Relaxed point defects in Ba2IrNbO6 (Fm-3m)

Each is one defect in a periodic cell, named by the atoms that it adds and removes. Nearby atoms may have rearranged, and its site needn't be the most stable one. Unless it was free, the lattice is the bulk crystal's, which may come from another functional.

One Ir vacancy (Ba12Ir5Nb6O36, charge -3), loosely relaxed in r2SCAN:
59
Lattice="8.1134 4.0567 -4.0567 4.0567 -8.1134 -4.0567 -4.0567 -4.0567 -8.1134" pbc="T T T"
Ba 6.152 -6.164 -14.278
O 2.008 -8.092 -12.171
Ir 4.057 -8.124 -12.181
O 4.054 -6.11 -12.178
Nb 4.069 -4.074 -12.183
O 6.074 -4.1 -12.168
O 4.067 -2.177 -12.169
O 6.106 -8.115 -12.149
O 8.116 -6.101 -12.148
Ba 1.962 -10.223 -10.221
O -0.003 -8.092 -10.158
O 4.06 -8.123 -10.167
O 4.06 -4.097 -10.163
Ba 2.1 -1.958 -10.213
Ba 6.023 -1.956 -10.215
Ba 2.027 -6.079 -10.141
Ba 6.087 -6.085 -10.135
O 0.035 -4.054 -10.112
O 8.087 -4.055 -10.135
O 4.067 -0.003 -9.994
O 2.04 -8.113 -8.158
O 4.053 -6.106 -8.155
Ir 0 -8.117 -8.117
Nb 4.045 -8.126 -8.131
O 0.026 -6.078 -8.111
O 8.08 -6.055 -8.11
O -1.884 -4.055 -8.115
Nb 0.025 -4.057 -8.113
O 2.041 -4.071 -8.1
Ir 4.057 -4.057 -8.114
Nb 8.088 -4.057 -8.114
O 9.998 -4.057 -8.112
O 6.073 -4.043 -8.128
O 0.036 -2.059 -8.118
O 4.061 -2.008 -8.074
O 8.086 -2.036 -8.117
Nb 4.069 0.011 -8.097
O 6.074 -0.001 -8.07
O 4.046 -8.111 -6.233
O 0.026 -4.059 -6.093
O 8.079 -4.06 -6.116
O 4.053 -4.017 -6.065
Ba 2.028 -2.03 -6.092
Ba 6.085 -2.036 -6.086
O 4.054 0.009 -6.061
O 8.117 -0.026 -6.07
Ba 2.092 -6.159 -6.013
Ba 6.014 -6.155 -6.016
Ba 6.152 2.107 -6.007
O 4.048 -5.938 -4.06
Ir 0 -4.054 -4.054
O 2.04 -4.016 -4.06
O -0.002 -2.013 -4.079
O 2.008 0.001 -4.078
O 6.106 -0.022 -4.056
Nb 4.044 -4.04 -4.045
O 4.059 -2.004 -4.048
Ir 4.057 0.01 -4.046
Ba 1.961 -1.95 -1.948

One Nb vacancy (Ba12Ir6Nb5O36, charge -5), loosely relaxed in r2SCAN:
59
Lattice="8.1134 4.0567 -4.0567 4.0567 -8.1134 -4.0567 -4.0567 -4.0567 -8.1134" pbc="T T T"
Ba 6.086 -6.08 -14.21
O 1.995 -8.126 -12.207
Ir 4.037 -8.126 -12.235
O 6.089 -8.09 -12.182
O 4.043 -6.075 -12.205
O 8.075 -6.075 -12.155
Nb 4.053 -4.056 -12.172
O 5.995 -4.06 -12.169
Ir 8.047 -4.046 -12.181
O 4.064 -2.036 -12.139
Ir 4.07 0.015 -12.108
O 4.039 -8.112 -10.26
O -0.036 -8.11 -10.174
O 8.073 -4.074 -10.152
O 4.043 -4.023 -10.152
O 0.029 -4.058 -10.112
Ba 2.021 -2.032 -10.135
Ba 6.085 -2.018 -10.148
Ba 2.183 -9.982 -9.989
Ba 5.912 -6.251 -9.977
Ba 2.165 -6.239 -9.987
O 4.059 0.035 -10.032
Nb 8.11 -4.096 -8.155
O 1.914 -8.105 -8.122
O -0.036 -6.052 -8.116
O 8.147 -6.093 -8.133
O 4.038 -5.967 -8.115
Nb -0.003 -4.055 -8.114
O 10.131 -4.077 -8.104
O -2.001 -4.04 -8.08
O 1.995 -4.02 -8.099
Ir 4.037 -3.993 -8.101
O 6.089 -4.046 -8.138
O -0.008 -2.054 -8.146
O 8.115 -2.138 -8.15
O 4.048 -1.917 -8.08
Ir 8.126 -0.063 -8.128
Nb 4.053 0.041 -8.074
O 6.074 -0.009 -8.092
Ba 6.251 2.197 -6.252
Ba 2.183 -6.238 -6.243
Ba 5.924 -6.239 -6.24
O 8.105 -4.091 -6.197
O 0.002 -4.085 -6.113
O 4.047 -4.025 -6.059
Ba 6.076 -2.038 -6.083
O 4.09 0.019 -6.078
O 8.119 -0.033 -6.078
O 4.068 -8.111 -5.969
Ba 1.867 -1.872 -5.928
O 2.055 -4.091 -4.073
Nb 4.053 -4.056 -4.058
O 0.01 -2.145 -4.058
O 4.086 -2.058 -4.056
O 6.167 0.003 -4.062
O 4.059 -6.056 -4.027
O 2.136 -0.006 -4.05
Ir 4.116 -0.008 -4.048
Ba 1.884 -1.871 -2.185

One Nb vacancy (Ba12Ir6Nb5O36, charge -4, atomic moments summing to 1 μB), loosely relaxed in r2SCAN:
59
Lattice="8.1134 4.0567 -4.0567 4.0567 -8.1134 -4.0567 -4.0567 -4.0567 -8.1134" pbc="T T T"
Ba 6.086 -6.079 -14.209
O 2 -8.128 -12.209
Ir 4.038 -8.125 -12.231
O 6.085 -8.092 -12.187
O 4.043 -6.075 -12.2
O 8.075 -6.074 -12.153
Nb 4.053 -4.056 -12.172
O 6.003 -4.06 -12.168
Ir 8.053 -4.047 -12.181
O 4.064 -2.036 -12.143
Ir 4.068 0.014 -12.112
O 4.039 -8.11 -10.267
O -0.036 -8.106 -10.172
O 8.074 -4.075 -10.154
O 4.043 -4.026 -10.152
O 0.029 -4.062 -10.114
Ba 2.022 -2.033 -10.136
Ba 6.085 -2.019 -10.149
Ba 2.181 -9.99 -9.995
Ba 2.163 -6.23 -9.995
Ba 5.916 -6.242 -9.984
O 4.059 0.036 -10.038
Nb 8.11 -4.093 -8.152
O 1.905 -8.105 -8.122
O -0.036 -6.055 -8.12
O 8.145 -6.094 -8.133
O 4.039 -5.961 -8.117
Nb -0.003 -4.055 -8.113
O 10.135 -4.076 -8.1
O -2.007 -4.038 -8.077
O 2 -4.017 -8.098
Ir 4.038 -3.995 -8.102
O 6.085 -4.041 -8.135
O -0.009 -2.053 -8.147
O 8.116 -2.134 -8.15
O 4.047 -1.921 -8.08
Ir 8.125 -0.06 -8.127
Nb 4.053 0.038 -8.078
O 6.078 -0.014 -8.095
Ba 2.182 -6.231 -6.237
Ba 5.925 -6.232 -6.234
O 8.104 -4.091 -6.192
Ba 6.247 2.188 -6.244
O 0.002 -4.087 -6.112
O 4.047 -4.023 -6.061
Ba 6.077 -2.037 -6.083
O 4.089 0.02 -6.076
O 8.12 -0.029 -6.078
O 4.068 -8.114 -5.963
Ba 1.868 -1.88 -5.935
O 2.05 -4.093 -4.074
Nb 4.053 -4.056 -4.059
O 0.01 -2.151 -4.055
O 4.086 -2.056 -4.052
O 2.144 -0.006 -4.05
O 6.16 0.004 -4.063
O 4.059 -6.058 -4.026
Ir 4.11 -0.008 -4.049
Ba 1.886 -1.881 -2.177

One interstitial Ba atom (Ba13Ir6Nb6O36, charge +2), loosely relaxed in r2SCAN:
61
Lattice="8.1134 4.0567 -4.0567 4.0567 -8.1134 -4.0567 -4.0567 -4.0567 -8.1134" pbc="T T T"
Ba 6.108 -6.059 -14.219
O 6.125 -8.081 -12.154
O 8.142 -6.08 -12.163
Nb 4.051 -4.07 -12.185
O 6.053 -4.066 -12.169
Ir 8.086 -4.054 -12.162
O 4.028 -2.034 -12.163
Ir 4.093 -8.085 -12.149
O 2.059 -8.043 -12.094
O 4.064 -6.049 -12.149
Ba 6.092 -6.093 -10.168
O 4.029 -4.04 -10.152
Ba 2.018 -10.103 -10.073
O 4.061 -8.15 -10.135
O 0.028 -8.045 -10.111
Ba 2.084 -6.034 -10.059
O 7.952 -4.258 -10.088
O 0.068 -3.982 -10.13
Ba 2.097 -2.008 -10.13
Ba 5.747 -2.001 -10.13
O 4.026 0.03 -10.098
O 4.277 -6.109 -8.292
O -0.17 -6.027 -8.305
Nb 4.149 -8.198 -8.202
Nb -0.024 -3.956 -8.176
O 10.11 -3.937 -8.194
O 8.182 -6.066 -8.056
O 6.127 -4.053 -8.076
Ir -4.013 -4.046 -8.087
O -1.992 -3.998 -8.129
Ir 4.11 -4.024 -8.108
O 0.071 -2.001 -8.149
O 4.028 -1.98 -8.093
O 6.054 0.034 -8.07
Ir 8.088 0.031 -8.081
Nb 4.051 0.053 -8.061
O 2.103 -7.992 -8.005
O 1.997 -4.147 -7.987
Nb 8.093 -4.111 -8.019
O 7.953 -2.042 -7.876
O 4.259 -8.289 -6.114
Ba 0.672 -6.075 -6.065
Ba 3.354 -6.065 -6.065
Ba 6.372 -6.056 -6.076
O 8.184 -4.074 -6.064
O -0.167 -3.825 -6.107
Ba 2.085 -2.069 -6.096
O 4.066 0.018 -6.083
O 8.141 0.03 -6.054
Ba 6.107 2.087 -6.073
O 4.276 -3.839 -6.023
Ba 6.094 -1.961 -6.037
O 2.106 -4.126 -4.139
O 0.027 -2.019 -4.084
O 2.057 -0.037 -4.087
O 6.124 0.023 -4.05
O 4.062 -1.993 -3.979
Ir 4.092 0.021 -4.046
Nb 4.153 -3.927 -3.93
O 4.26 -6.019 -3.838
Ba 2.015 -2.055 -2.025

One interstitial Ir atom (Ba12Ir7Nb6O36, charge +3), loosely relaxed in r2SCAN:
61
Lattice="8.1134 4.0567 -4.0567 4.0567 -8.1134 -4.0567 -4.0567 -4.0567 -8.1134" pbc="T T T"
Ba 6.047 -6.144 -14.149
O 2.192 -8.109 -12.15
Ir 4.141 -8.119 -12.168
O 6.14 -8.132 -12.181
O 4.066 -6.079 -12.171
O 8.097 -6.138 -12.192
Nb 4.046 -4.076 -12.21
O 6.031 -4.077 -12.186
Ir 8.056 -4.112 -12.151
O 4.026 -2.084 -12.189
O 4.066 -4.041 -10.187
Ba 6.034 -2.051 -10.167
Ba 2.039 -2.024 -10.158
Ba 2.071 -10.236 -10.094
O 4.095 -8.113 -10.127
Ba 6.093 -6.098 -10.139
O 8.001 -4.172 -10.109
O 0.012 -4.017 -10.125
O 4.042 -0.038 -10.144
O -0.021 -8.124 -10.037
Ba 2.205 -5.905 -10.006
O 2.023 -8.194 -8.235
O -0.09 -6.088 -8.225
O 10.112 -4.041 -8.16
O 8.108 -2.046 -8.159
Nb 4.07 -8.15 -8.137
O 4.039 -6.116 -8.088
O 8.115 -6.023 -8.097
O -2.024 -4.083 -8.128
O 2.006 -4.087 -8.078
Ir 4.055 -4.063 -8.144
Nb 8.09 -4.066 -8.095
Nb -0.032 -4.04 -8.136
O 6.095 -4.044 -8.126
O 0.02 -2.059 -8.105
O 4.057 -2.021 -8.131
Nb 4.049 -0.017 -8.127
O 6.044 -0.02 -8.144
Ir 8.057 -0.02 -8.146
Ba 1.676 -6.442 -6.42
O 4.181 -3.965 -6.227
Ba 6.138 -1.965 -6.177
O 4 -8.135 -6.127
Ba 6.131 -6.113 -6.13
O -0.004 -4.101 -6.123
O 8.128 -4.045 -6.102
Ba 2.01 -1.973 -6.139
O 4.064 -0.001 -6.113
O 8.071 -0.007 -6.094
Ba 6.052 1.995 -6.098
Ir 3.174 -4.922 -4.897
O -0.032 -2.026 -4.075
O 6.097 0 -4.056
Ir 4.06 0.089 -4.056
Ir 8.083 3.997 -4.087
O 4.181 -6.268 -3.984
O 1.84 -3.953 -3.951
O 4.06 -1.859 -4.039
O 2.001 0.014 -4.035
Nb 4.521 -3.588 -3.627
Ba 1.941 -1.974 -1.977

One interstitial Ir atom (Ba12Ir7Nb6O36, charge +2, atomic moments summing to 0.9 μB), loosely relaxed in r2SCAN:
61
Lattice="8.1134 4.0567 -4.0567 4.0567 -8.1134 -4.0567 -4.0567 -4.0567 -8.1134" pbc="T T T"
Ba 6.058 -6.125 -14.16
Ir 4.135 -8.116 -12.165
O 6.137 -8.12 -12.192
O 4.074 -6.094 -12.174
O 8.11 -6.137 -12.206
Nb 4.049 -4.096 -12.209
O 6.042 -4.089 -12.194
Ir 8.067 -4.109 -12.161
O 4.006 -2.145 -12.22
Ir 4.042 -0.131 -12.177
O 2.179 -8.085 -12.136
O 4.081 -4.076 -10.187
Ba 6.032 -2.066 -10.161
Ba 2.038 -2.037 -10.15
Ba 2.085 -10.226 -10.08
O 0.017 -8.103 -10.055
O 4.083 -8.096 -10.119
Ba 6.088 -6.093 -10.135
O 7.995 -4.17 -10.112
O -0.007 -4.006 -10.135
O 4.056 -0.089 -10.131
Ba 2.196 -5.912 -10.009
O 2.029 -8.187 -8.217
O -0.09 -6.09 -8.238
O 8.124 -2.044 -8.169
Nb 4.068 -8.133 -8.12
O 4.025 -6.106 -8.065
O 8.113 -6.011 -8.092
O -2.024 -4.127 -8.129
O 1.983 -4.078 -8.104
Nb 8.101 -4.055 -8.092
O 10.116 -4.06 -8.148
Nb -0.044 -4.037 -8.143
Ir 4.042 -4.044 -8.118
O 6.093 -4.033 -8.078
O -0.007 -2.056 -8.115
O 4.052 -2.014 -8.136
Nb 4.053 -0.022 -8.128
O 6.051 -0.037 -8.123
Ba 1.649 -6.398 -6.431
O 4.04 -3.809 -6.162
Ba 6.13 -1.962 -6.184
O 4.011 -8.144 -6.111
Ba 6.115 -6.083 -6.132
O -0.023 -4.099 -6.145
O 8.137 -4.036 -6.098
Ba 2.004 -1.988 -6.133
O 4.059 0.017 -6.116
O 8.115 -0.03 -6.106
Ba 6.06 1.992 -6.1
Ir 3.255 -5.086 -4.836
Ir -0.024 -4.062 -4.105
O 1.914 -3.821 -4.11
O -0.029 -2.011 -4.07
O 4.018 -1.838 -4.06
O 6.093 -0.027 -4.064
Ir 4.052 0.103 -4.06
O 1.997 0.049 -4.033
O 4.226 -6.364 -3.874
Nb 4.483 -3.578 -3.678
Ba 1.94 -1.994 -1.998

One interstitial Nb atom (Ba12Ir6Nb7O36, charge +5), loosely relaxed in r2SCAN:
61
Lattice="8.1134 4.0567 -4.0567 4.0567 -8.1134 -4.0567 -4.0567 -4.0567 -8.1134" pbc="T T T"
Ba 6.058 -6.127 -14.101
Ir 3.991 -8.021 -12.169
O 1.874 -7.748 -12.198
O 4.066 -6.016 -12.211
O 6.064 -8.133 -12.102
Nb 4.052 -4.07 -12.125
O 6.009 -4.018 -12.106
Ir 8.066 -4.047 -12.11
O 3.901 -2.052 -12.086
O 8.03 -6.11 -12.02
Ba 6.052 -2.004 -10.21
Ba 2.027 -10.089 -10.09
O -0.061 -8.231 -10.059
O 3.975 -8.001 -10.093
Ba 5.977 -6.022 -10.138
O 3.982 -4.07 -10.122
O 8.122 -4.044 -10.113
O -0.047 -3.859 -10.097
O 4.006 0.077 -10.095
Ba 2.009 -6.036 -9.963
Ba 2.036 -1.965 -10.03
O 8.291 -1.977 -8.296
O 8.16 -6.101 -8.168
Nb 8.196 -4.063 -8.193
O 6.148 -4.044 -8.15
O 4.131 -1.939 -8.152
Nb 4.038 0.019 -8.156
O 6.049 0.167 -8.155
O 1.986 -8.083 -8.057
Nb 3.948 -8.026 -8.07
O -0.033 -6.002 -8.115
O 10.124 -4.068 -8.108
O -2.041 -4.002 -8.084
Ir 4.064 -3.953 -8.066
Ir 12.134 -4.044 -8.093
O 1.977 -3.944 -8.066
O -0.106 -1.973 -8.075
O 4.028 -6.027 -8.03
Nb -0.052 -3.971 -8.013
Ba 6.636 -1.896 -6.712
O 4.03 -8.065 -6.078
Ba 2.021 -6.014 -6.131
O -0.034 -3.981 -6.074
O 8.134 -4.045 -6.143
Ba 1.873 -1.955 -6.111
Ba 6.11 2.051 -6.119
Ba 5.994 -5.879 -6
O 8.13 0.125 -6.037
O 4.077 -3.692 -5.947
O 4.087 -0.324 -5.93
Ir 4.986 -2.025 -4.992
O 4.063 -6.058 -4.062
Ir 0.021 -3.927 -4.078
O 5.924 -0.333 -4.071
O 1.998 -4.05 -4.043
O 0 -1.907 -4.034
O 1.987 0.133 -4.038
Nb 3.885 0.134 -3.885
Nb 3.869 -4.166 -3.835
O 3.716 -1.998 -3.531
Ba 1.852 -1.968 -1.837

One interstitial Nb atom (Ba12Ir6Nb7O36, charge +4, atomic moments summing to 1 μB), loosely relaxed in r2SCAN:
61
Lattice="8.1134 4.0567 -4.0567 4.0567 -8.1134 -4.0567 -4.0567 -4.0567 -8.1134" pbc="T T T"
Ba 6.053 -6.128 -14.112
Ir 3.988 -8.026 -12.171
O 1.896 -7.829 -12.203
O 4.061 -6.019 -12.21
O 6.064 -8.12 -12.116
Nb 4.035 -4.074 -12.123
O 6.008 -4.024 -12.102
Ir 8.064 -4.046 -12.109
O 3.9 -2.05 -12.075
O 8.036 -6.101 -12.031
Ba 6.059 -1.998 -10.199
Ba 2.022 -10.101 -10.098
O 3.975 -8.008 -10.096
Ba 5.993 -6.032 -10.136
O 3.982 -4.073 -10.131
O 8.118 -4.043 -10.114
O -0.033 -3.788 -10.082
O 4.007 0.08 -10.1
O -0.051 -8.262 -10.049
Ba 2.017 -6.038 -9.974
Ba 2.028 -1.961 -10.046
O 8.344 -1.983 -8.317
O 8.15 -6.104 -8.165
Nb 8.189 -4.065 -8.188
O 6.146 -4.034 -8.157
O 4.116 -1.942 -8.158
O 6.054 0.159 -8.176
O 1.987 -8.08 -8.06
Nb 3.951 -8.034 -8.073
O -0.034 -5.999 -8.117
O 10.123 -4.082 -8.11
O -2.041 -3.99 -8.08
O 1.98 -3.951 -8.071
Ir 4.065 -3.958 -8.074
Ir 12.13 -4.039 -8.09
O -0.098 -1.968 -8.056
Nb 4.032 0.021 -8.141
O 4.04 -6.032 -8.043
Nb -0.05 -3.973 -8.034
Ba 6.632 -1.872 -6.696
O 4.021 -8.061 -6.083
Ba 2.033 -6.01 -6.131
O -0.024 -3.982 -6.085
O 8.133 -4.044 -6.141
Ba 1.873 -1.954 -6.126
Ba 6.093 2.039 -6.11
Ba 6.002 -5.887 -6.008
O 4.068 -3.747 -5.985
O 4.067 -0.243 -5.994
O 8.141 0.129 -6.042
Ir 4.893 -2.08 -4.976
O 4.048 -6.047 -4.068
Ir 0.029 -3.934 -4.088
O 5.946 -0.3 -4.083
O 1.987 0.107 -4.051
O 2.011 -3.993 -4.046
O -0.011 -1.91 -4.039
Nb 3.893 0.07 -3.885
Nb 3.879 -4.141 -3.82
O 3.749 -1.937 -3.313
Ba 1.817 -1.962 -1.816

O in place of one Ba atom (Ba11Ir6Nb6O37, charge -2), loosely relaxed in r2SCAN:
60
Lattice="8.1134 4.0567 -4.0567 4.0567 -8.1134 -4.0567 -4.0567 -4.0567 -8.1134" pbc="T T T"
Ba 6.078 -6.057 -14.217
O 8.503 -6.939 -13.766
O 2.027 -8.103 -12.195
Ir 4.075 -8.116 -12.188
O 6.152 -8.074 -12.242
O 4.059 -6.063 -12.182
Nb 4.07 -4.059 -12.173
O 6.067 -4.073 -12.154
O 4.089 -2.06 -12.214
Ir 8.118 -4.063 -12.144
O 8.087 -6.048 -11.659
O 4.075 -0.153 -10.315
O -0.03 -8.138 -10.155
O 4.095 -8.075 -10.158
O 4.054 -4.045 -10.177
Ba 2.003 -6.115 -10.129
Ba 6.036 -6.087 -10.082
O 0.024 -4.013 -10.123
O 8.117 -3.947 -10.109
Ba 2.021 -2.056 -10.117
Ba 6.12 -1.991 -10.139
Nb 3.999 -8.177 -8.203
O -0.002 -6.044 -8.182
O -2.009 -4.092 -8.22
O 0.047 -2.04 -8.152
O 4.054 -1.973 -8.165
O 2.042 -8.078 -8.098
O 4.043 -6.113 -8.119
O 8.12 -6.054 -8.143
O 2.001 -4.055 -8.119
Nb 8.128 -4.052 -8.129
O 10.132 -4.066 -8.142
Nb -0.051 -4.004 -8.083
Ir 4.056 -4.042 -8.12
O 6.117 -4.039 -8.121
O 8.131 -2.049 -8.087
O 6.084 -0.1 -7.995
Nb 4.12 0.089 -8.041
O 4.067 -8.128 -6.196
Ba 2.052 -6.056 -6.131
Ba 6.068 -6.099 -6.093
O 0.015 -4.109 -6.115
O 8.128 -4.073 -6.123
O 4.072 -4.022 -6.064
Ba 2.026 -2.051 -6.088
Ba 6.065 -2.061 -6.073
O 4.041 -0.095 -6.086
O 8.14 0 -6.07
Ba 6.145 2.04 -6.105
Ir 4.07 -8.127 -4.176
O 4.016 -6.085 -4.191
Ir 0.006 -4.06 -4.066
O 2.071 -4.043 -4.085
O 0.029 -2.022 -4.066
O 2.007 -0.006 -4.075
Ir 4.064 -0.001 -4.055
O 6.122 0.007 -4.068
Nb 4.122 -4.131 -4.003
O 4.077 -2.064 -4.031
Ba 2.066 -2.023 -2.073

O in place of one Ba atom (Ba11Ir6Nb6O37, charge -4), loosely relaxed in r2SCAN:
60
Lattice="8.1134 4.0567 -4.0567 4.0567 -8.1134 -4.0567 -4.0567 -4.0567 -8.1134" pbc="T T T"
Ba 6.132 -6.091 -14.217
O 2.014 -8.097 -12.226
Ir 4.041 -8.135 -12.223
O 6.108 -8.127 -12.239
O 4.023 -6.083 -12.226
Nb 4.055 -4.076 -12.207
O 6.029 -4.137 -12.184
O 4.048 -2.071 -12.187
O 8.028 -6.091 -12.129
O -0.024 -8.074 -10.164
O 4.141 -8.024 -10.212
O 4.03 -4.062 -10.199
Ba 6.074 -1.975 -10.16
O 4.047 -0.001 -10.165
Ba 6.018 -6.169 -10.09
Ba 2.018 -6.062 -10.136
O 0.002 -4.049 -10.135
O 8.084 -4.042 -10.136
Ba 2.01 -2.048 -10.148
O 2.49 -9.702 -8.84
Nb 3.713 -8.47 -8.347
O 4.077 -6.108 -8.153
O 8.105 -6.084 -8.159
O -2.041 -4.067 -8.19
O 6.082 -4.078 -8.153
O 0.025 -2.042 -8.174
O 4.055 -1.971 -8.175
Nb 4.116 0.068 -8.2
Ir -0.018 -8.07 -8.119
O -0.118 -6.02 -8.095
O 1.974 -4.054 -8.146
Ir 4.032 -4.065 -8.146
Nb 8.084 -4.074 -8.148
O 10.095 -4.073 -8.115
Nb -0.07 -3.986 -8.064
O 8.033 -2.094 -8.121
O 6.08 -0.087 -8.064
O 1.916 -7.556 -8.031
O 3.929 -8.26 -6.193
Ba 5.955 -6.212 -6.203
O 8.082 -4.098 -6.156
O 4.046 -0.028 -6.151
Ba 6.035 1.988 -6.157
Ba 2.088 -6.036 -6.09
O 0.045 -4.085 -6.115
O 4.062 -4.054 -6.081
Ba 6.04 -2.059 -6.111
Ba 2.08 -2.012 -6.123
O 8.133 -0.021 -6.088
Ir 4.033 -8.137 -4.112
O 4.051 -6.099 -4.123
O 2.1 -4.181 -4.05
Ir 0.057 -4.073 -4.074
O 4.06 -2.082 -4.087
O 1.998 0.031 -4.087
Ir 4.039 -0.024 -4.09
O 6.117 -0.008 -4.113
Nb 4.129 -4.128 -4.005
O 0.589 -2.144 -4.006
Ba 2.079 -1.977 -2.035

O in place of one Ba atom (Ba11Ir6Nb6O37, charge -3, atomic moments summing to 1 μB), loosely relaxed in r2SCAN:
60
Lattice="8.1134 4.0567 -4.0567 4.0567 -8.1134 -4.0567 -4.0567 -4.0567 -8.1134" pbc="T T T"
Ba 6.117 -6.07 -14.21
O 8.613 -6.925 -13.808
O 6.201 -8.064 -12.391
O 1.965 -8.093 -12.218
Ir 4.071 -8.119 -12.176
O 4.06 -6.056 -12.18
Nb 4.073 -4.07 -12.174
O 4.092 -2.059 -12.198
O 6.068 -4.067 -12.136
Ir 8.118 -4.055 -12.138
O 8.079 -6.036 -11.67
O 4.147 -0.135 -10.316
O 4.042 -4.055 -10.177
O -0.045 -8.131 -10.145
O 4.109 -8.078 -10.144
Ba 1.998 -6.119 -10.136
Ba 6.044 -6.103 -10.088
O 0.032 -4.001 -10.114
O 8.131 -3.942 -10.106
Ba 2.033 -2.047 -10.115
Ba 6.12 -1.99 -10.12
Nb 3.996 -8.182 -8.2
O -0.005 -6.041 -8.186
O -2.012 -4.085 -8.228
O 4.056 -1.985 -8.174
O 2.038 -8.083 -8.112
O 4.039 -6.119 -8.116
O 8.114 -6.054 -8.146
O 2.002 -4.064 -8.11
Nb 8.126 -4.052 -8.116
O 10.135 -4.073 -8.127
Nb -0.051 -4 -8.081
Ir 4.054 -4.048 -8.125
O 6.114 -4.042 -8.128
O 8.136 -2.053 -8.079
O 0.05 -2.046 -8.141
Nb 4.129 0.103 -8.066
O 6.104 -0.092 -7.902
O 4.041 -8.135 -6.188
Ba 2.047 -6.055 -6.131
Ba 6.063 -6.092 -6.088
O -0.002 -4.111 -6.115
O 8.117 -4.082 -6.13
O 4.053 -4.021 -6.076
Ba 6.039 -2.055 -6.069
Ba 2.034 -2.045 -6.101
O 3.972 -0.101 -6.072
O 8.161 0.003 -6.064
Ba 6.132 2.026 -6.1
O 4.001 -6.091 -4.203
Ir 0.009 -4.062 -4.068
O 2.071 -4.051 -4.081
O 0.023 -2.024 -4.072
O 6.12 0.007 -4.077
Nb 4.098 -4.129 -4.004
O 4.059 -2.056 -4.017
O 2.002 -0.011 -4.045
Ir 4.061 -0.001 -4.048
Ba 2.063 -2.027 -2.071
Ir 0.013 -0.018 -0.119

O in place of one Ir atom (Ba12Ir5Nb6O37, charge -3), loosely relaxed in r2SCAN:
60
Lattice="8.1134 4.0567 -4.0567 4.0567 -8.1134 -4.0567 -4.0567 -4.0567 -8.1134" pbc="T T T"
Ba 6.147 -6.148 -14.298
O 2.001 -8.085 -12.194
Ir 4.041 -8.081 -12.18
O 8.16 -6.077 -12.188
O 3.981 -6.044 -12.185
O 6.079 -4.41 -12.223
Nb 4.081 -4.045 -12.19
O 4.93 -2.196 -12.182
O 6.089 -8.055 -12.141
O 3.498 -2.032 -12.148
Ba 1.955 -10.186 -10.229
O 0.002 -8.058 -10.181
O 4.021 -8.07 -10.174
Ba 2.016 -6.03 -10.153
O 4.074 -3.991 -10.185
Ba 6.068 -6.06 -10.132
O 0.016 -4.021 -10.112
O 8.042 -4.025 -10.138
Ba 1.987 -1.97 -10.085
Ba 6.121 -1.931 -10.005
O 4.059 -0.017 -9.996
O 4.049 -6.058 -8.172
O 9.977 -3.997 -8.151
Ir -0.036 -8.1 -8.134
Nb 4.017 -8.074 -8.14
O 2.016 -8.006 -8.143
O -0.067 -6.053 -8.118
O 8.076 -6.034 -8.106
Nb -0.026 -4.059 -8.101
O 2.018 -4.054 -8.115
Nb 8.098 -4.052 -8.098
Ir 4.044 -4.014 -8.126
O 6.065 -4.006 -8.113
O -1.893 -3.905 -8.106
O 0.057 -2.014 -8.086
O 8.101 -1.999 -8.067
Nb 4.043 0.045 -8.111
O 6.066 0.029 -8.055
O 4.035 -1.972 -8.037
O 4.056 -8.096 -6.249
O 0.035 -4.052 -6.082
O 4.036 -4.011 -6.085
O 8.078 -4.042 -6.111
Ba 2.008 -2.002 -6.109
Ba 6.077 -1.989 -6.069
O 4.041 0.056 -6.07
O 8.092 0.098 -6.058
Ba 6.056 2.133 -6.124
Ba 2.079 -6.137 -6.02
Ba 6.001 -6.136 -6.032
O 4.024 -5.919 -4.073
O 2.038 -3.974 -4.071
Nb 4.054 -4.03 -4.075
O -0.04 -1.968 -4.127
O 4.061 -1.984 -4.095
O 6.077 -0.104 -4.051
Ir 4.045 0.036 -4.061
O 1.984 0.051 -4.119
Ir -0.004 -4.008 -4.043
Ba 2.069 -1.918 -2.174

O in place of one Ir atom (Ba12Ir5Nb6O37, charge -5), loosely relaxed in r2SCAN:
60
Lattice="8.1134 4.0567 -4.0567 4.0567 -8.1134 -4.0567 -4.0567 -4.0567 -8.1134" pbc="T T T"
Ba 6.116 -6.034 -14.22
O 8.078 -6.118 -12.25
Ir 4.051 -8.143 -12.194
O 6.09 -8.127 -12.227
O 4.014 -6.157 -12.217
O 6.115 -4.366 -12.168
Ir 8.116 -4.068 -12.166
O 2.004 -8.072 -12.127
Nb 4.096 -4.145 -12.111
O 4.551 -2.439 -11.658
Ba 2.29 -1.819 -10.553
Ba 1.96 -10.21 -10.236
O 4.081 -8.131 -10.194
O -0.006 -8.092 -10.141
Ba 1.973 -6.087 -10.121
Ba 6.101 -6.098 -10.126
O 3.975 -4.36 -10.119
O 0.014 -4.037 -10.118
O 8.13 -4.02 -10.113
Ba 6.245 -1.911 -10.065
O 4.134 0.022 -10.035
O 4.049 -6.07 -8.266
Nb 4.083 -8.076 -8.166
O 6.043 -4.031 -8.164
Nb 4.013 -0.034 -8.165
O 2.065 -8.051 -8.123
O 0 -6.075 -8.082
O 8.11 -6.019 -8.121
O 2.036 -4.12 -8.076
Ir 4.032 -4.064 -8.125
Nb 0.055 -4.044 -8.132
Nb 8.064 -4.014 -8.086
O 0.069 -2.063 -8.101
O 4.031 -2.015 -8.111
O 6.061 -0.033 -8.105
O -1.855 -3.978 -8.046
O 7.972 -1.971 -8.038
O 9.866 -3.712 -7.869
O 4.333 -7.756 -6.369
Ba 5.918 1.927 -6.242
O 7.931 -4.059 -6.1
O 0.067 -4.018 -6.068
O 4.066 -3.963 -6.051
Ba 2.021 -2.043 -6.098
Ba 6.058 -2.006 -6.061
O 4.008 -0.054 -6.092
Ba 2.195 -6.286 -5.953
Ba 6.111 -6.051 -6.015
O 8.114 0.023 -6.019
O 7.322 2.915 -4.86
O 2.049 -0.007 -4.227
O 4.07 -5.894 -4.052
Ir 4.071 0.024 -4.06
Ir -0.003 -4.007 -4.019
O 2.033 -3.989 -4.04
Nb 4.016 -4 -4.018
O 0.008 -1.959 -4.043
O 4.074 -1.979 -4.048
O 6.132 0.003 -4.039
Ba 1.629 -1.778 -1.732
